Relaxed structures: I4/mmm CaO2(001) on I4/mcm RbN3(001)

4 cells of CaO2(001) on 1 of RbN3(001), with [010] along [010]; the film is strained by −4.5% and −4.5% in the plane and +4.5% along its normal. The learned potential PET-MAD placed the film on the substrate, for up to three pairs of terminations. DFT then relaxed up to 6 Å on each side of the interface, with the rest of the substrate held and the rest of the film rigid, and the same atoms of each slab alone.

The interface (24 Ca, 30 N, 48 O and 10 Rb atoms), relaxed in r2SCAN+rVV10:
112
Lattice="6.255 0 0 0 6.255 0 0 0 53.76" pbc="T T F"
Rb 0.004 6.223 7.281
N 4.026 0.763 8.899
N 0.771 2.215 8.878
N 0.013 3.112 8.908
N 5.507 4.008 8.937
N 2.243 5.487 8.911
N 3.134 6.253 8.904
Rb 3.127 3.127 10.633
Rb 0.002 0.003 10.862
N 3.127 0 12.639
N 2.291 0.836 12.639
N 5.419 2.291 12.639
N 0 3.127 12.639
N 0.836 3.964 12.639
N 3.964 5.419 12.639
Rb 0 0 14.478
Rb 3.127 3.127 14.478
N 3.127 0 16.318
N 3.964 0.836 16.318
N 0.836 2.291 16.318
N 0 3.127 16.318
N 5.419 3.964 16.318
N 2.291 5.419 16.318
Rb 0 0 18.157
Rb 3.127 3.127 18.157
N 3.134 0.002 20.01
N 2.308 0.84 20.007
N 5.414 2.298 20.023
N 6.252 3.125 20.016
N 0.836 3.951 20.01
N 3.959 5.417 20.013
Rb 0.031 6.246 21.764
Rb 3.088 3.136 22.017
N 3.929 0.692 23.513
N 5.502 3.911 23.585
N 0.025 3.039 23.727
N 3.082 6.167 23.753
N 0.805 2.169 23.868
N 2.238 5.381 23.994
Rb 6.052 6.139 25.261
O 1.27 1.376 27.546
O 4.517 1.376 27.535
O 4.521 4.613 27.541
O 1.272 4.617 27.55
Ca 2.891 2.997 27.964
Ca 2.895 6.121 28.326
Ca 6.023 2.993 28.351
Ca 6.023 6.121 28.659
O 1.39 1.481 29.049
O 4.401 1.483 29.038
O 4.402 4.505 29.044
O 1.385 4.504 29.054
O 2.902 2.996 31.046
O 6.026 2.996 31.042
O 2.902 6.125 31.043
O 6.026 6.125 31.05
Ca 1.346 1.442 31.794
Ca 4.453 1.442 31.805
Ca 1.346 4.55 31.794
Ca 4.453 4.55 31.8
O 2.899 2.996 32.549
O 6.027 2.996 32.549
O 2.899 6.123 32.549
O 6.027 6.123 32.549
O 1.335 1.432 34.495
O 4.462 1.432 34.495
O 1.335 4.56 34.495
O 4.462 4.56 34.495
Ca 2.899 2.997 35.253
Ca 6.027 2.997 35.253
Ca 2.899 6.124 35.253
Ca 6.027 6.124 35.253
O 1.335 1.432 36.015
O 4.463 1.432 36.015
O 1.335 4.56 36.015
O 4.463 4.56 36.015
O 2.898 2.996 37.96
O 6.026 2.996 37.96
O 2.898 6.123 37.96
O 6.026 6.123 37.96
Ca 1.335 1.433 38.718
Ca 4.463 1.433 38.718
Ca 1.335 4.56 38.718
Ca 4.463 4.56 38.718
O 2.899 2.996 39.48
O 6.027 2.996 39.48
O 2.899 6.123 39.48
O 6.027 6.123 39.48
O 1.335 1.432 41.425
O 4.462 1.432 41.425
O 1.335 4.56 41.425
O 4.462 4.56 41.425
Ca 2.898 2.997 42.169
Ca 6.025 2.997 42.169
Ca 2.898 6.125 42.169
Ca 6.025 6.125 42.169
O 1.334 1.435 42.939
O 4.462 1.435 42.939
O 1.334 4.563 42.939
O 4.462 4.563 42.939
O 2.902 2.982 44.917
O 6.03 2.982 44.917
O 2.902 6.11 44.917
O 6.03 6.11 44.917
Ca 1.34 1.42 45.629
Ca 4.467 1.42 45.629
Ca 1.34 4.547 45.629
Ca 4.467 4.547 45.629
O 2.905 2.983 46.438
O 6.032 2.983 46.438
O 2.905 6.11 46.438
O 6.032 6.11 46.438

The strained slab of I4/mmm CaO2(001) alone (24 Ca and 48 O atoms), relaxed in r2SCAN+rVV10:
72
Lattice="6.255 0 0 0 6.255 0 0 0 32" pbc="T T F"
O 1.34 1.429 6.581
O 4.468 1.429 6.581
O 1.34 4.556 6.581
O 4.468 4.556 6.581
Ca 2.904 2.992 7.379
Ca 6.032 2.992 7.379
Ca 2.904 6.119 7.379
Ca 6.032 6.119 7.379
O 1.341 1.428 8.095
O 4.468 1.428 8.095
O 1.341 4.555 8.095
O 4.468 4.555 8.095
O 2.902 2.998 10.058
O 6.029 2.998 10.058
O 2.902 6.125 10.058
O 6.029 6.125 10.058
Ca 1.338 1.434 10.803
Ca 4.466 1.434 10.803
Ca 1.338 4.561 10.803
Ca 4.466 4.561 10.803
O 2.902 2.997 11.563
O 6.03 2.997 11.563
O 2.902 6.125 11.563
O 6.03 6.125 11.563
O 1.338 1.433 13.509
O 4.465 1.433 13.509
O 1.338 4.561 13.509
O 4.465 4.561 13.509
Ca 2.902 2.998 14.267
Ca 6.029 2.998 14.267
Ca 2.902 6.125 14.267
Ca 6.029 6.125 14.267
O 1.338 1.434 15.029
O 4.466 1.434 15.029
O 1.338 4.561 15.029
O 4.466 4.561 15.029
O 2.901 2.997 16.974
O 6.029 2.997 16.974
O 2.901 6.125 16.974
O 6.029 6.125 16.974
Ca 1.338 1.434 17.733
Ca 4.466 1.434 17.733
Ca 1.338 4.562 17.733
Ca 4.466 4.562 17.733
O 2.902 2.997 18.494
O 6.03 2.997 18.494
O 2.902 6.125 18.494
O 6.03 6.125 18.494
O 1.338 1.433 20.44
O 4.465 1.433 20.44
O 1.338 4.561 20.44
O 4.465 4.561 20.44
Ca 2.9 2.999 21.183
Ca 6.028 2.999 21.183
Ca 2.9 6.126 21.183
Ca 6.028 6.126 21.183
O 1.337 1.437 21.953
O 4.465 1.437 21.953
O 1.337 4.564 21.953
O 4.465 4.564 21.953
O 2.905 2.983 23.931
O 6.033 2.983 23.931
O 2.905 6.111 23.931
O 6.033 6.111 23.931
Ca 1.343 1.421 24.643
Ca 4.47 1.421 24.643
Ca 1.343 4.549 24.643
Ca 4.47 4.549 24.643
O 2.908 2.984 25.452
O 6.035 2.984 25.452
O 2.908 6.112 25.452
O 6.035 6.112 25.452

The interface (24 Ca, 30 N, 48 O and 10 Rb atoms), relaxed in r2SCAN+rVV10:
112
Lattice="6.255 0 0 0 6.255 0 0 0 53.76" pbc="T T F"
N 2.306 0.82 7.341
N 3.976 5.418 7.345
N 3.142 6.248 7.339
Rb 0.009 -0.001 8.873
Rb 3.133 3.125 8.869
N 3.957 0.828 10.705
N 2.3 5.416 10.708
N 3.128 6.25 10.702
N 0.837 2.294 10.763
N 0.006 3.126 10.775
N 5.429 3.956 10.777
Rb 0 0 12.623
Rb 3.127 3.127 12.623
N 3.127 0 14.463
N 2.291 0.836 14.463
N 5.419 2.291 14.463
N 0 3.127 14.463
N 0.836 3.964 14.463
N 3.964 5.419 14.463
Rb 0 0 16.302
Rb 3.127 3.127 16.302
N 3.127 0 18.141
N 3.964 0.836 18.141
N 0.836 2.291 18.141
N 0 3.127 18.141
N 5.419 3.964 18.141
N 2.291 5.419 18.141
Rb 6.252 0.003 19.999
Rb 3.13 3.125 20
N 2.292 0.831 21.821
N 3.955 5.421 21.819
N 3.124 6.254 21.817
N 5.441 2.32 21.855
N 0.021 3.151 21.86
N 0.854 3.981 21.872
Rb 6.253 0.059 23.726
Rb 3.185 3.134 23.735
N 3.699 0.567 24.823
N 2.889 6.025 25.097
N 2.07 5.219 25.369
O 0.286 0.418 27.484
O 0.28 3.454 27.501
O 3.499 3.458 27.485
O 3.504 0.423 27.594
Ca 1.888 5.06 27.941
Ca 1.892 1.937 28.428
Ca 5.021 1.938 28.441
Ca 5.019 5.065 28.425
O 0.362 0.339 28.994
O 0.371 3.545 29.011
O 3.423 3.534 28.995
O 3.405 0.323 29.093
O 1.88 1.95 30.987
O 5.026 1.949 30.985
O 1.881 5.058 30.986
O 5.027 5.058 30.987
Ca 3.447 0.369 31.647
Ca 0.333 3.51 31.742
Ca 0.333 0.369 31.767
Ca 3.447 3.511 31.766
O 1.891 1.94 32.491
O 5.018 1.94 32.491
O 1.891 5.067 32.491
O 5.018 5.067 32.491
O 0.326 0.376 34.437
O 3.453 0.376 34.437
O 0.326 3.503 34.437
O 3.453 3.503 34.437
Ca 1.89 1.94 35.195
Ca 5.018 1.94 35.195
Ca 1.89 5.068 35.195
Ca 5.018 5.068 35.195
O 0.327 0.376 35.956
O 3.454 0.376 35.956
O 0.327 3.503 35.956
O 3.454 3.503 35.956
O 1.89 1.94 37.902
O 5.017 1.94 37.902
O 1.89 5.067 37.902
O 5.017 5.067 37.902
Ca 0.327 0.377 38.66
Ca 3.454 0.377 38.66
Ca 0.327 3.504 38.66
Ca 3.454 3.504 38.66
O 1.891 1.94 39.422
O 5.018 1.94 39.422
O 1.891 5.067 39.422
O 5.018 5.067 39.422
O 0.326 0.376 41.367
O 3.453 0.376 41.367
O 0.326 3.503 41.367
O 3.453 3.503 41.367
Ca 1.889 1.941 42.111
Ca 5.016 1.941 42.111
Ca 1.889 5.069 42.111
Ca 5.016 5.069 42.111
O 0.326 0.379 42.881
O 3.453 0.379 42.881
O 0.326 3.507 42.881
O 3.453 3.507 42.881
O 1.894 1.926 44.859
O 5.021 1.926 44.859
O 1.894 5.053 44.859
O 5.021 5.053 44.859
Ca 0.331 0.364 45.571
Ca 3.459 0.364 45.571
Ca 0.331 3.491 45.571
Ca 3.459 3.491 45.571
O 1.896 1.927 46.38
O 5.023 1.927 46.38
O 1.896 5.054 46.38
O 5.023 5.054 46.38

The slab of I4/mcm RbN3(001) alone (30 N and 10 Rb atoms), relaxed in r2SCAN+rVV10:
40
Lattice="6.255 0 0 0 6.255 0 0 0 32" pbc="T T F"
N 2.306 0.82 7.025
N 3.976 5.418 7.029
N 3.142 6.248 7.024
Rb 0.009 -0.001 8.557
Rb 3.133 3.125 8.554
N 3.957 0.828 10.389
N 0.837 2.294 10.447
N 2.3 5.416 10.392
N 3.128 6.25 10.387
N 0.006 3.126 10.46
N 5.429 3.956 10.462
Rb 0 0 12.308
Rb 3.127 3.127 12.308
N 3.127 0 14.147
N 2.291 0.836 14.147
N 5.419 2.291 14.147
N 0 3.127 14.147
N 0.836 3.964 14.147
N 3.964 5.419 14.147
Rb 0 0 15.986
Rb 3.127 3.127 15.986
N 3.127 0 17.826
N 3.964 0.836 17.826
N 0.836 2.291 17.826
N 0 3.127 17.826
N 5.419 3.964 17.826
N 2.291 5.419 17.826
Rb 6.252 0 19.695
Rb 3.128 3.125 19.694
N 5.419 2.29 21.541
N 6.252 3.123 21.527
N 0.829 3.956 21.521
N 2.291 0.823 21.572
N 3.956 5.414 21.576
N 3.123 6.246 21.576
Rb 3.12 3.113 23.428
Rb 6.246 6.247 23.432
N 3.932 0.804 24.895
N 2.272 5.391 24.922
N 3.102 6.225 24.911
